Relaxed point defects in MgAl2Te4 (I-42m)

Each is one defect in a periodic cell, named by the atoms that it adds and removes. Nearby atoms may have rearranged, and its site needn't be the most stable one. Unless it was free, the lattice is the bulk crystal's, which may come from another functional.

One Te vacancy (Al16Mg8Te31, charge +2), relaxed in r2SCAN+rVV10:
55
Lattice="-11.912 0 0 0 -11.912 0 -5.956 -5.956 12.5995" pbc="T T T"
Mg -6.041 -6.043 0.003
Te -4.333 -10.275 1.537
Te -1.664 -7.522 1.509
Te -10.277 -4.331 1.539
Te -4.35 -4.344 1.452
Te -7.528 -1.657 1.513
Te -7.694 -7.691 1.563
Te -1.551 -1.546 1.64
Al -5.923 -8.895 3.11
Al -8.899 -5.924 3.112
Al -3.018 -5.866 3.112
Al -11.847 -2.989 3.149
Al -5.878 -3.025 3.112
Al -2.999 -11.851 3.152
Al -12.344 -8.431 3.549
Al -8.4 -12.355 3.573
Te -4.579 -13.283 4.709
Te -4.581 -7.275 4.705
Te -13.262 -4.58 4.713
Te -7.284 -4.584 4.714
Te -10.52 -13.21 4.757
Te -13.219 -10.524 4.761
Te -7.211 -10.469 4.819
Te -10.468 -7.241 4.801
Mg -3.022 -8.921 6.349
Mg -14.891 -2.988 6.315
Mg -8.963 -8.971 6.385
Mg -8.931 -3.017 6.353
Te -4.591 -10.605 7.845
Te -10.617 -4.598 7.839
Te -4.611 -4.612 7.837
Te -13.278 -13.277 7.852
Te -7.333 -13.261 7.859
Te -10.586 -10.582 7.876
Te -13.267 -7.332 7.861
Te -7.314 -7.314 7.851
Al -5.934 -14.875 9.412
Al -5.939 -8.97 9.405
Al -14.879 -5.941 9.414
Al -8.974 -5.943 9.398
Al -11.927 -14.884 9.457
Al -14.879 -11.924 9.456
Al -8.947 -11.911 9.461
Al -11.91 -8.945 9.462
Te -13.562 -16.247 11.035
Te -7.646 -16.17 10.98
Te -16.24 -13.559 11.037
Te -10.302 -13.535 11.044
Te -13.532 -10.303 11.043
Te -7.574 -10.27 11.017
Te -16.174 -7.641 10.998
Te -10.267 -7.574 11.023
Mg -6.27 -6.259 12.149
Mg -5.926 -11.882 12.538
Mg -11.882 -5.928 12.54

One Te vacancy (Al16Mg8Te31, charge +1, atomic moments summing to 0.3 μB), relaxed in r2SCAN+rVV10:
55
Lattice="-11.912 0 0 0 -11.912 0 -5.956 -5.956 12.5995" pbc="T T T"
Mg -6.035 -6.033 0.004
Te -4.329 -10.271 1.539
Te -7.689 -7.688 1.531
Te -1.632 -7.56 1.477
Te -4.339 -4.368 1.457
Te -10.269 -4.327 1.539
Te -7.536 -1.655 1.481
Te -1.555 -1.557 1.622
Al -5.948 -8.905 3.108
Al -8.895 -5.945 3.106
Al -2.988 -5.933 3.065
Al -5.899 -3.011 3.056
Al -2.97 -11.84 3.153
Al -11.836 -2.975 3.154
Al -8.129 -12.648 3.823
Al -12.633 -8.145 3.822
Te -4.586 -13.287 4.668
Te -10.527 -13.217 4.743
Te -13.21 -10.534 4.748
Te -4.578 -7.288 4.68
Te -13.281 -4.586 4.678
Te -7.281 -4.572 4.682
Te -7.193 -10.438 4.828
Te -10.428 -7.204 4.814
Mg -8.958 -8.962 6.344
Mg -3.019 -8.968 6.302
Mg -8.969 -3.02 6.309
Mg -2.983 -2.981 6.29
Te -13.281 -13.274 7.847
Te -7.358 -13.277 7.847
Te -13.293 -7.35 7.847
Te -10.624 -4.593 7.85
Te -4.612 -4.607 7.829
Te -10.578 -10.569 7.869
Te -4.593 -10.606 7.854
Te -7.317 -7.311 7.854
Al -5.932 -14.866 9.403
Al -5.943 -8.965 9.404
Al -14.876 -5.936 9.408
Al -8.974 -5.94 9.398
Al -11.933 -14.877 9.458
Al -14.876 -11.921 9.454
Al -8.946 -11.904 9.457
Al -11.907 -8.936 9.454
Te -13.563 -16.249 11.036
Te -7.639 -16.165 10.975
Te -16.249 -13.546 11.033
Te -10.306 -13.526 11.036
Te -13.526 -10.298 11.033
Te -7.57 -10.271 11.02
Te -16.178 -7.628 10.992
Te -10.272 -7.566 11.024
Mg -6.267 -6.249 12.164
Mg -11.884 -17.838 12.564
Mg -17.841 -11.878 12.565

One Mg vacancy (Al16Mg7Te32, charge -2), relaxed in r2SCAN+rVV10:
55
Lattice="-11.912 0 0 0 -11.912 0 -5.956 -5.956 12.5995" pbc="T T T"
Te -10.43 -10.42 1.48
Te -7.588 -7.579 1.549
Te -1.492 -1.481 1.48
Te -4.338 -10.314 1.577
Te -1.594 -7.573 1.577
Te -10.322 -4.328 1.577
Te -4.329 -4.324 1.554
Te -7.58 -1.59 1.57
Al -2.9 -11.975 3.105
Al -9.012 -11.839 3.098
Al -11.843 -9.007 3.105
Al -5.962 -8.948 3.138
Al -8.95 -5.952 3.138
Al -2.962 -5.953 3.14
Al -5.956 -2.956 3.136
Al -11.986 -2.897 3.102
Te -10.546 -13.274 4.732
Te -4.583 -13.262 4.719
Te -7.33 -10.56 4.723
Te -13.273 -10.546 4.743
Te -10.557 -7.325 4.721
Te -4.603 -7.31 4.718
Te -13.265 -4.582 4.725
Te -7.306 -4.6 4.72
Mg -8.935 -8.935 6.29
Mg -2.976 -8.936 6.285
Mg -8.936 -2.973 6.281
Mg -2.981 -2.977 6.291
Te -13.278 -13.277 7.881
Te -7.316 -13.297 7.872
Te -10.549 -10.551 7.877
Te -4.597 -10.53 7.868
Te -13.293 -7.315 7.868
Te -7.334 -7.335 7.856
Te -10.527 -4.597 7.866
Te -4.58 -4.58 7.855
Al -6.021 -14.973 9.495
Al -11.902 -14.91 9.455
Al -14.909 -11.907 9.456
Al -8.915 -11.919 9.457
Al -11.914 -8.916 9.454
Al -5.888 -8.86 9.491
Al -14.965 -6.027 9.491
Al -8.856 -5.892 9.492
Te -13.536 -16.267 11.013
Te -10.26 -13.563 11.045
Te -16.262 -13.544 11.019
Te -13.554 -10.268 11.038
Te -7.558 -10.285 11.016
Te -10.279 -7.565 11.018
Te -7.44 -16.389 11.113
Te -16.377 -7.449 11.11
Mg -11.908 -11.913 12.579
Mg -5.953 -11.912 12.588
Mg -11.908 -5.957 12.587

One Al vacancy (Al15Mg8Te32, charge -2, atomic moments summing to 0.6 μB), loosely relaxed in r2SCAN+rVV10:
55
Lattice="-11.912 0 0 0 -11.912 0 -5.956 -5.956 12.5995" pbc="T T T"
Mg -5.944 -11.869 0.039
Mg -11.804 -11.876 0.111
Mg -0.123 -6.019 0.086
Te -10.327 -4.318 1.521
Te -7.54 -1.636 1.546
Te -10.24 -10.282 1.579
Te -4.298 -10.239 1.581
Te -7.575 -7.545 1.553
Te -4.32 -4.366 1.553
Te -1.633 -1.584 1.561
Te -1.328 -7.631 1.947
Al -8.959 -11.869 3.051
Al -8.993 -5.958 3.149
Al -2.937 -5.992 3.13
Al -11.925 -2.951 3.135
Al -5.951 -3.01 3.111
Al -2.922 -11.858 3.238
Al -5.964 -8.914 3.151
Te -10.661 -7.221 4.641
Te -10.517 -13.283 4.703
Te -4.667 -13.271 4.681
Te -7.324 -10.544 4.72
Te -4.599 -7.31 4.742
Te -7.303 -4.622 4.7
Te -13.306 -4.534 4.744
Te -13.261 -10.673 4.812
Mg -9.013 -8.84 6.126
Mg -2.963 -9.047 6.189
Mg -8.935 -3.014 6.242
Mg -2.999 -14.794 6.261
Te -10.529 -10.504 7.83
Te -13.32 -7.343 7.833
Te -13.269 -13.263 7.898
Te -7.34 -13.299 7.856
Te -4.618 -10.549 7.874
Te -7.352 -7.339 7.85
Te -10.545 -4.603 7.865
Te -4.575 -4.55 7.856
Al -8.944 -11.895 9.42
Al -11.918 -8.919 9.422
Al -5.975 -8.94 9.447
Al -14.897 -5.966 9.437
Al -11.918 -14.905 9.459
Al -5.958 -14.887 9.465
Al -14.914 -11.902 9.461
Al -8.916 -5.952 9.458
Te -13.541 -16.253 11.035
Te -10.27 -13.532 11.024
Te -13.519 -10.287 11.028
Te -7.593 -10.307 11.031
Te -16.272 -7.575 11.016
Te -10.311 -7.555 11.032
Te -7.535 -16.276 11.057
Te -16.281 -13.507 11.06
Mg -11.899 -11.918 12.597

One interstitial Te atom (Al16Mg8Te33, charge -2), relaxed in r2SCAN+rVV10:
57
Lattice="-11.912 0 0 0 -11.912 0 -5.956 -5.956 12.5995" pbc="T T T"
Mg -6.025 -11.846 0.009
Mg -5.901 -5.852 0.081
Te -4.268 -3.822 0.912
Te -10.172 -10.324 1.448
Te -1.547 -1.494 1.436
Te -4.401 -10.196 1.537
Te -1.445 -7.606 1.48
Te -7.65 -7.508 1.501
Te -10.3 -4.286 1.479
Te -7.528 -1.675 1.502
Al -8.933 -12.016 3.016
Al -3.011 -11.896 3.036
Al -11.85 -9.047 3.022
Al -5.792 -3.19 2.979
Al -11.871 -2.856 3.047
Al -6.158 -9.02 3.144
Al -9.009 -5.918 3.116
Te -4.456 -5.739 3.134
Al -2.074 -6.695 4.002
Te -4.589 -13.345 4.571
Te -10.589 -13.144 4.64
Te -13.296 -10.616 4.625
Te -7.419 -10.727 4.67
Te -10.562 -7.391 4.66
Te -7.488 -4.483 4.691
Te -12.898 -4.365 4.828
Te -5.335 -7.691 5.163
Mg -2.845 -8.634 5.922
Mg -9.009 -14.733 6.236
Mg -8.792 -8.87 6.207
Mg -14.811 -2.941 6.153
Te -4.445 -10.385 7.703
Te -13.268 -13.198 7.791
Te -7.305 -13.17 7.803
Te -10.503 -10.414 7.826
Te -13.231 -7.237 7.847
Te -4.549 -4.518 7.772
Te -7.401 -7.181 7.936
Te -10.517 -4.465 7.866
Al -14.876 -11.793 9.339
Al -5.874 -8.86 9.313
Al -11.91 -14.773 9.413
Al -5.911 -14.795 9.358
Al -8.926 -11.822 9.406
Al -11.903 -8.849 9.445
Al -14.848 -5.874 9.391
Al -8.94 -5.769 9.502
Te -16.209 -13.426 10.924
Te -7.492 -10.203 10.916
Te -13.529 -16.145 10.988
Te -7.513 -16.072 11.026
Te -10.292 -13.427 11.011
Te -13.503 -10.278 10.976
Te -16.199 -7.518 10.954
Te -10.321 -7.403 11.002
Mg -17.8 -17.774 12.473
Mg -5.941 -11.871 12.524

One interstitial Te atom (Al16Mg8Te33, charge -1, atomic moments summing to 0.4 μB), relaxed in r2SCAN+rVV10:
57
Lattice="-11.912 0 0 0 -11.912 0 -5.956 -5.956 12.5995" pbc="T T T"
Mg -5.93 -5.826 0.023
Te -4.354 -3.773 0.952
Te -10.155 -10.305 1.42
Te -4.387 -10.194 1.537
Te -1.431 -7.623 1.48
Te -7.597 -7.503 1.532
Te -10.293 -4.291 1.468
Te -7.598 -1.595 1.495
Te -1.545 -1.503 1.465
Al -2.987 -11.863 3.048
Al -11.774 -9.026 3.006
Al -5.877 -3.022 2.966
Al -11.849 -2.867 3.047
Al -8.958 -11.952 3.057
Al -8.979 -5.899 3.103
Te -4.468 -5.687 3.144
Al -6.101 -9.006 3.174
Al -2.112 -6.537 3.808
Te -4.569 -13.294 4.596
Te -13.244 -10.547 4.613
Te -10.601 -13.147 4.664
Te -7.4 -10.691 4.697
Te -10.524 -7.38 4.651
Te -7.449 -4.458 4.666
Te -12.867 -4.399 4.853
Te -5.143 -7.686 5.172
Mg -14.767 -8.809 6.114
Mg -2.922 -2.972 6.149
Mg -8.994 -14.739 6.241
Mg -8.852 -8.911 6.25
Te -4.5 -10.475 7.749
Te -13.275 -13.23 7.784
Te -7.31 -13.183 7.816
Te -10.537 -10.467 7.829
Te -13.23 -7.227 7.803
Te -4.581 -4.533 7.76
Te -7.389 -7.216 7.897
Te -10.502 -4.474 7.865
Al -5.898 -8.879 9.327
Al -11.903 -14.788 9.414
Al -5.924 -14.816 9.367
Al -14.88 -11.859 9.357
Al -8.93 -11.837 9.418
Al -11.918 -8.864 9.411
Al -14.867 -5.871 9.365
Al -8.936 -5.815 9.474
Te -13.537 -10.267 10.946
Te -7.53 -10.194 10.942
Te -16.2 -7.527 10.93
Te -13.534 -16.161 10.969
Te -7.524 -16.124 11.015
Te -16.214 -13.476 10.955
Te -10.295 -13.435 11.024
Te -10.339 -7.431 10.976
Mg -17.795 -17.801 12.478
Mg -5.938 -11.856 12.499
Mg -11.971 -17.792 12.594

One interstitial Mg atom (Al16Mg9Te32, charge +2), relaxed in r2SCAN+rVV10:
57
Lattice="-11.912 0 0 0 -11.912 0 -5.956 -5.956 12.5995" pbc="T T T"
Mg -6.052 -11.813 0.081
Mg -11.816 -6.049 0.082
Te -10.278 -10.28 1.576
Te -4.339 -10.26 1.568
Te -7.589 -7.583 1.576
Te -1.615 -7.604 1.569
Te -10.266 -4.336 1.571
Te -7.6 -1.619 1.566
Te -4.497 -4.499 1.69
Te -1.459 -1.457 1.688
Al -8.94 -11.9 3.168
Al -3.043 -11.825 3.223
Al -11.894 -8.945 3.171
Al -5.971 -8.923 3.17
Al -8.921 -5.968 3.171
Al -2.909 -6.044 3.224
Al -11.829 -3.045 3.225
Al -6.039 -2.914 3.224
Te -7.296 -10.572 4.75
Te -10.564 -7.301 4.746
Te -10.56 -13.254 4.759
Te -4.6 -13.268 4.757
Te -13.252 -10.561 4.767
Te -4.615 -7.307 4.762
Te -13.26 -4.611 4.762
Te -7.305 -4.615 4.768
Mg -14.885 -14.892 6.319
Mg -8.931 -8.936 6.263
Mg -2.98 -8.935 6.287
Mg -8.931 -2.973 6.287
Te -7.312 -13.271 7.839
Te -4.591 -10.556 7.839
Te -10.549 -10.544 7.845
Te -13.284 -7.307 7.836
Te -7.32 -7.32 7.843
Te -10.558 -4.583 7.835
Te -4.607 -4.601 7.847
Te -13.263 -13.261 7.851
Al -11.923 -14.894 9.433
Al -5.94 -14.88 9.432
Al -9.001 -11.996 9.382
Al -14.896 -11.927 9.434
Al -11.996 -8.993 9.375
Al -5.87 -8.868 9.381
Al -14.887 -5.941 9.432
Al -8.87 -5.87 9.373
Te -7.414 -10.453 10.915
Te -10.455 -7.408 10.911
Te -13.559 -16.219 11.016
Te -7.582 -16.214 11.027
Te -16.218 -13.561 11.026
Te -10.279 -13.571 11.04
Te -13.564 -10.282 11.028
Te -16.209 -7.586 11.038
Mg -17.782 -17.781 12.504
Mg -11.997 -11.997 12.503
Mg -8.937 -8.931 12.597

One interstitial Al atom (Al17Mg8Te32, charge +3), relaxed in r2SCAN+rVV10:
57
Lattice="-11.912 0 0 0 -11.912 0 -5.956 -5.956 12.5995" pbc="T T T"
Al -2.966 -3.023 0.004
Mg -6.067 -11.831 0.116
Mg -11.778 -6.131 0.133
Te -10.276 -10.32 1.592
Te -4.333 -10.285 1.554
Te -1.603 -7.666 1.575
Te -7.565 -7.62 1.584
Te -4.438 -4.491 1.626
Te -10.231 -4.389 1.562
Te -7.616 -1.648 1.556
Te -1.487 -1.544 1.61
Al -8.934 -11.932 3.182
Al -3.068 -11.857 3.207
Al -11.888 -8.998 3.195
Al -5.955 -8.958 3.181
Al -2.853 -6.091 3.23
Al -8.9 -6.015 3.184
Al -11.802 -3.125 3.211
Al -6.047 -2.913 3.211
Te -10.576 -13.303 4.742
Te -4.595 -13.302 4.748
Te -13.257 -10.639 4.76
Te -7.277 -10.613 4.759
Te -10.558 -7.337 4.756
Te -4.592 -7.319 4.752
Te -13.243 -4.643 4.772
Te -7.266 -4.646 4.754
Mg -8.922 -8.978 6.262
Mg -2.98 -8.989 6.297
Mg -14.889 -3.018 6.326
Mg -8.931 -3.023 6.288
Te -4.601 -4.654 7.85
Te -13.261 -13.302 7.854
Te -7.319 -13.298 7.859
Te -10.531 -10.59 7.862
Te -4.613 -10.595 7.874
Te -13.248 -7.371 7.855
Te -7.323 -7.374 7.876
Te -10.541 -4.662 7.859
Al -11.923 -14.947 9.427
Al -5.935 -14.926 9.428
Al -9.029 -12.062 9.407
Al -14.895 -11.974 9.441
Al -12.003 -9.083 9.397
Al -5.853 -8.884 9.416
Al -14.874 -5.997 9.427
Al -8.83 -5.901 9.407
Te -13.554 -16.273 11.009
Te -16.215 -13.611 11.024
Te -7.445 -10.469 11.016
Te -10.407 -7.503 11.003
Te -7.573 -16.233 11.053
Te -10.282 -13.644 11.056
Te -13.579 -10.33 11.053
Te -16.176 -7.635 11.062
Mg -17.742 -17.798 12.473
Mg -11.997 -12.052 12.482

One interstitial Al atom (Al17Mg8Te32, charge +2, atomic moments summing to 0.3 μB), relaxed in r2SCAN+rVV10:
57
Lattice="-11.912 0 0 0 -11.912 0 -5.956 -5.956 12.5995" pbc="T T T"
Mg -6.004 -11.84 0.141
Mg -11.82 -6.084 0.06
Te -7.563 -7.622 1.545
Te -10.272 -4.372 1.546
Te -10.316 -10.318 1.596
Te -4.304 -10.297 1.632
Te -1.605 -7.64 1.554
Te -4.399 -4.432 1.565
Te -7.608 -1.636 1.562
Te -1.569 -1.435 1.771
Al -8.902 -6.008 3.137
Al -8.953 -11.925 3.178
Al -11.908 -8.959 3.202
Al -5.965 -8.945 3.171
Al -2.885 -6.053 3.183
Al -11.844 -3.085 3.196
Al -6.011 -2.906 3.195
Al -3.038 -11.786 3.389
Te -10.589 -13.296 4.746
Te -10.538 -7.319 4.739
Te -4.604 -7.293 4.728
Te -7.268 -4.651 4.706
Te -4.624 -13.309 4.814
Te -7.3 -10.593 4.751
Te -13.256 -4.647 4.753
Te -13.218 -10.508 4.888
Mg -8.952 -3.072 6.236
Mg -8.945 -8.979 6.273
Mg -14.909 -8.89 6.343
Mg -14.898 -3.053 6.331
Te -7.261 -13.409 7.732
Te -10.527 -10.637 7.84
Te -13.276 -13.323 7.853
Te -4.617 -10.568 7.855
Te -13.224 -7.365 7.909
Te -7.333 -7.37 7.873
Te -10.556 -4.66 7.865
Te -4.558 -4.714 7.881
Al -8.969 -12.182 9.29
Al -11.937 -14.954 9.446
Al -5.922 -14.965 9.403
Al -14.908 -11.969 9.421
Al -11.951 -9.11 9.408
Al -5.899 -8.91 9.433
Al -8.859 -5.925 9.416
Al -14.845 -6.022 9.504
Te -7.508 -10.577 10.873
Te -7.565 -16.258 11.038
Te -10.274 -13.657 11.024
Te -16.229 -13.607 11.004
Te -13.57 -10.347 11.04
Te -10.393 -7.531 11.021
Te -13.535 -16.27 11.068
Te -16.228 -7.651 11.09
Mg -11.958 -12.045 12.468
Mg -17.819 -5.943 12.541
Al -8.724 -8.94 12.575

Te in place of one Mg atom (Al16Mg7Te33, charge +2), relaxed in r2SCAN+rVV10:
56
Lattice="-11.912 0 0 0 -11.912 0 -5.956 -5.956 12.5995" pbc="T T T"
Mg -5.943 -5.968 0.011
Te -4.356 -10.288 1.564
Te -10.082 -10.041 1.558
Te -7.568 -7.559 1.631
Te -1.631 -7.559 1.563
Te -10.304 -4.342 1.558
Te -4.354 -4.34 1.632
Te -1.872 -1.833 1.558
Te -7.574 -1.612 1.556
Al -8.892 -11.892 3.145
Al -11.935 -3.023 3.146
Al -3.033 -11.911 3.158
Al -11.918 -8.881 3.156
Al -5.935 -8.947 3.199
Al -2.971 -5.98 3.199
Al -8.96 -5.923 3.198
Al -5.997 -2.957 3.198
Te -10.601 -13.226 4.652
Te -13.233 -10.592 4.676
Te -4.621 -13.257 4.77
Te -7.301 -10.567 4.773
Te -10.573 -7.297 4.771
Te -4.607 -7.31 4.778
Te -13.262 -4.616 4.772
Te -7.314 -4.605 4.779
Mg -8.974 -14.852 6.24
Mg -14.862 -8.965 6.253
Mg -8.927 -8.921 6.309
Mg -2.992 -2.986 6.309
Te -13.269 -13.27 7.845
Te -10.556 -10.559 7.839
Te -4.586 -10.57 7.837
Te -13.256 -7.33 7.838
Te -7.337 -13.28 7.856
Te -7.302 -7.292 7.895
Te -10.548 -4.576 7.852
Te -4.621 -4.614 7.889
Al -11.924 -14.89 9.43
Al -5.914 -14.83 9.428
Al -14.888 -11.929 9.431
Al -8.937 -11.9 9.429
Al -5.994 -9.006 9.405
Al -11.893 -8.939 9.429
Al -9 -5.996 9.429
Al -14.819 -5.918 9.403
Te -13.529 -16.236 11.036
Te -7.718 -16.106 11.03
Te -10.263 -13.561 11.023
Te -13.532 -10.291 11.021
Te -7.59 -10.298 11.036
Te -16.075 -7.748 10.967
Te -16.226 -13.533 11.05
Te -10.292 -7.6 11.051
Te -5.929 -5.984 12.514
Mg -5.959 -11.915 12.594
Mg -11.912 -5.957 12.593

Te in place of one Mg atom (Al16Mg7Te33, charge +1, atomic moments summing to 0.6 μB), relaxed in r2SCAN+rVV10:
56
Lattice="-11.912 0 0 0 -11.912 0 -5.956 -5.956 12.5995" pbc="T T T"
Mg -5.958 -11.911 0.033
Mg -11.915 -5.959 0.034
Mg -5.936 -5.969 0.054
Te -4.341 -10.299 1.603
Te -7.581 -7.564 1.593
Te -1.618 -7.578 1.603
Te -10.319 -4.315 1.59
Te -4.339 -4.323 1.597
Te -7.602 -1.596 1.589
Te -10.216 -10.164 1.711
Te -1.741 -1.688 1.68
Al -8.929 -11.897 3.218
Al -3.006 -11.906 3.231
Al -11.93 -8.907 3.242
Al -5.957 -8.933 3.179
Al -2.98 -5.959 3.179
Al -8.952 -5.933 3.172
Al -11.939 -2.982 3.206
Al -5.982 -2.962 3.172
Te -10.581 -13.253 4.765
Te -4.653 -13.265 4.785
Te -13.262 -10.572 4.795
Te -7.28 -10.554 4.788
Te -10.563 -7.259 4.788
Te -4.617 -7.298 4.757
Te -13.276 -4.629 4.784
Te -7.309 -4.606 4.754
Mg -8.938 -8.924 6.282
Mg -2.983 -8.929 6.28
Mg -8.942 -2.97 6.269
Mg -2.995 -2.979 6.286
Te -7.34 -13.235 7.83
Te -4.574 -10.625 7.799
Te -13.201 -7.339 7.802
Te -10.59 -4.573 7.828
Te -13.277 -13.285 7.861
Te -10.544 -10.553 7.858
Te -7.315 -7.312 7.866
Te -4.609 -4.602 7.87
Al -5.998 -9.055 9.342
Al -14.782 -5.926 9.347
Al -11.931 -14.898 9.449
Al -5.924 -14.804 9.387
Al -14.892 -11.942 9.446
Al -8.931 -11.898 9.447
Al -11.888 -8.94 9.444
Al -9.03 -6.002 9.382
Te -16.042 -7.801 10.802
Te -7.743 -16.099 10.901
Te -13.544 -16.258 11.042
Te -10.273 -13.554 11.033
Te -13.517 -10.312 11.03
Te -7.573 -10.288 11.043
Te -16.247 -13.545 11.059
Te -10.288 -7.585 11.058
Te -5.852 -5.954 12.11

Mg in place of one Te atom (Al16Mg9Te31, charge +2), relaxed in r2SCAN+rVV10:
56
Lattice="-11.912 0 0 0 -11.912 0 -5.956 -5.956 12.5995" pbc="T T T"
Mg -0.102 -5.924 0.046
Mg -5.922 -0.109 0.054
Mg -9.421 -9.403 0.679
Te -1.631 -7.644 1.548
Te -4.354 -10.318 1.558
Te -10.321 -4.353 1.563
Te -4.348 -4.339 1.633
Te -7.645 -1.641 1.558
Te -1.612 -1.602 1.569
Te -7.535 -7.522 1.651
Al -11.816 -9.036 3.011
Al -8.995 -11.867 3.072
Al -2.993 -11.923 3.165
Al -5.901 -8.991 3.203
Al -2.957 -6 3.184
Al -8.997 -5.898 3.22
Al -11.93 -2.995 3.156
Al -5.995 -2.963 3.203
Te -10.594 -13.218 4.677
Te -13.203 -10.581 4.663
Te -7.4 -10.566 4.688
Te -10.576 -7.415 4.675
Te -4.626 -13.241 4.769
Te -4.607 -7.336 4.773
Te -13.246 -4.626 4.762
Te -7.34 -4.604 4.795
Mg -8.987 -14.854 6.306
Mg -14.843 -8.973 6.282
Mg -2.999 -2.999 6.285
Mg -8.954 -8.947 6.357
Te -13.31 -13.308 7.913
Te -7.331 -13.277 7.88
Te -10.593 -10.584 7.868
Te -4.565 -10.552 7.92
Te -13.288 -7.325 7.885
Te -7.323 -7.316 7.881
Te -10.596 -4.59 7.91
Te -4.611 -4.606 7.885
Al -6.017 -14.939 9.443
Al -14.952 -6.017 9.449
Al -11.934 -14.868 9.509
Al -14.861 -11.915 9.498
Al -8.962 -11.927 9.458
Al -11.923 -8.953 9.462
Al -5.986 -8.947 9.479
Al -8.963 -5.984 9.467
Te -7.627 -10.292 11.04
Te -13.56 -16.355 11.112
Te -7.624 -16.238 11.069
Te -10.29 -13.558 11.082
Te -16.343 -13.543 11.093
Te -13.559 -10.277 11.08
Te -16.252 -7.6 11.094
Te -10.282 -7.628 11.053
Mg -11.871 -11.863 12.561
Mg -6.023 -5.99 12.551

Mg in place of one Te atom (Al16Mg9Te31, charge -2), relaxed in r2SCAN+rVV10:
56
Lattice="-11.912 0 0 0 -11.912 0 -5.956 -5.956 12.5995" pbc="T T T"
Mg -6.029 -6.037 0.025
Mg -0.089 -5.982 0.113
Mg -5.984 -0.093 0.106
Mg -11.522 -11.688 0.194
Mg -9.706 -9.596 0.68
Te -1.486 -1.492 1.519
Te -4.368 -10.299 1.597
Te -10.308 -4.362 1.605
Te -4.407 -4.39 1.554
Te -7.68 -7.678 1.687
Te -1.533 -7.646 1.684
Te -7.671 -1.52 1.666
Al -9.342 -11.433 2.893
Al -11.421 -9.195 2.967
Al -2.979 -6.018 3.084
Al -6.028 -2.943 3.066
Al -2.915 -11.894 3.168
Al -11.924 -2.946 3.184
Al -5.963 -9.048 3.292
Al -9.03 -5.949 3.29
Te -4.587 -13.288 4.677
Te -10.6 -13.227 4.703
Te -13.224 -10.537 4.7
Te -4.625 -7.305 4.744
Te -13.319 -4.602 4.703
Te -7.305 -4.583 4.746
Te -7.352 -10.619 4.793
Te -10.611 -7.277 4.843
Mg -8.99 -14.847 6.213
Mg -2.983 -8.984 6.219
Mg -8.911 -8.909 6.262
Mg -2.994 -2.977 6.267
Te -4.648 -10.593 7.804
Te -7.352 -13.352 7.926
Te -13.303 -13.287 7.881
Te -10.531 -10.556 7.878
Te -13.314 -7.372 7.884
Te -7.348 -7.321 7.893
Te -10.553 -4.561 7.86
Te -4.579 -4.587 7.914
Al -11.913 -14.888 9.449
Al -14.927 -11.896 9.438
Al -5.974 -8.97 9.426
Al -6.027 -14.989 9.533
Al -8.954 -11.943 9.487
Al -11.924 -8.974 9.472
Al -14.94 -6.042 9.487
Al -8.966 -5.958 9.482
Te -13.516 -16.316 11.04
Te -7.582 -10.317 11.041
Te -16.297 -7.645 11.042
Te -10.329 -7.604 11.048
Te -7.552 -16.381 11.124
Te -10.303 -13.583 11.083
Te -16.312 -13.52 11.06
Te -13.554 -10.322 11.057

Mg in place of one Te atom (Al16Mg9Te31, charge -4), loosely relaxed in r2SCAN+rVV10:
56
Lattice="-11.912 0 0 0 -11.912 0 -5.956 -5.956 12.5995" pbc="T T T"
Mg -0.131 -5.984 0.06
Mg -5.959 -0.09 0.097
Mg -11.543 -11.681 0.244
Mg -9.657 -9.523 0.501
Te -4.356 -10.259 1.565
Te -4.408 -4.386 1.568
Te -10.36 -4.335 1.566
Te -7.684 -1.504 1.632
Te -1.502 -1.485 1.552
Te -7.651 -7.617 1.676
Te -1.505 -7.638 1.725
Al -9.496 -11.38 2.859
Al -11.366 -9.243 2.969
Al -6.045 -2.914 3.046
Al -2.987 -6.016 3.111
Al -2.958 -11.869 3.168
Al -11.951 -2.963 3.195
Al -5.957 -9.031 3.273
Al -9.058 -5.901 3.252
Te -4.61 -13.265 4.673
Te -10.63 -13.23 4.678
Te -7.433 -10.598 4.687
Te -13.286 -10.511 4.703
Te -13.347 -4.581 4.736
Te -7.36 -4.522 4.713
Te -10.608 -7.257 4.806
Te -4.663 -7.281 4.759
Mg -8.937 -8.91 6.229
Mg -3.026 -14.868 6.3
Mg -8.953 -14.713 6.278
Mg -2.992 -8.929 6.253
Te -4.621 -10.601 7.799
Te -10.579 -10.499 7.844
Te -10.504 -4.564 7.839
Te -4.655 -4.566 7.797
Te -13.264 -13.29 7.869
Te -7.332 -13.34 7.934
Te -7.351 -7.353 7.881
Te -13.384 -7.296 7.938
Al -8.911 -11.956 9.334
Al -11.825 -14.874 9.442
Al -14.872 -11.88 9.429
Al -5.992 -9.02 9.427
Al -11.934 -8.908 9.423
Al -15.095 -5.904 9.518
Al -8.907 -5.935 9.49
Al -5.038 -16.001 10.507
Te -13.412 -16.295 10.995
Te -10.274 -13.508 11.046
Te -13.543 -10.262 11.027
Te -7.649 -10.33 11.001
Te -16.351 -7.691 11.027
Te -10.331 -7.575 11.017
Te -16.246 -13.38 11.07
Te -7.604 -16.388 11.189
Mg -11.979 -11.951 12.573
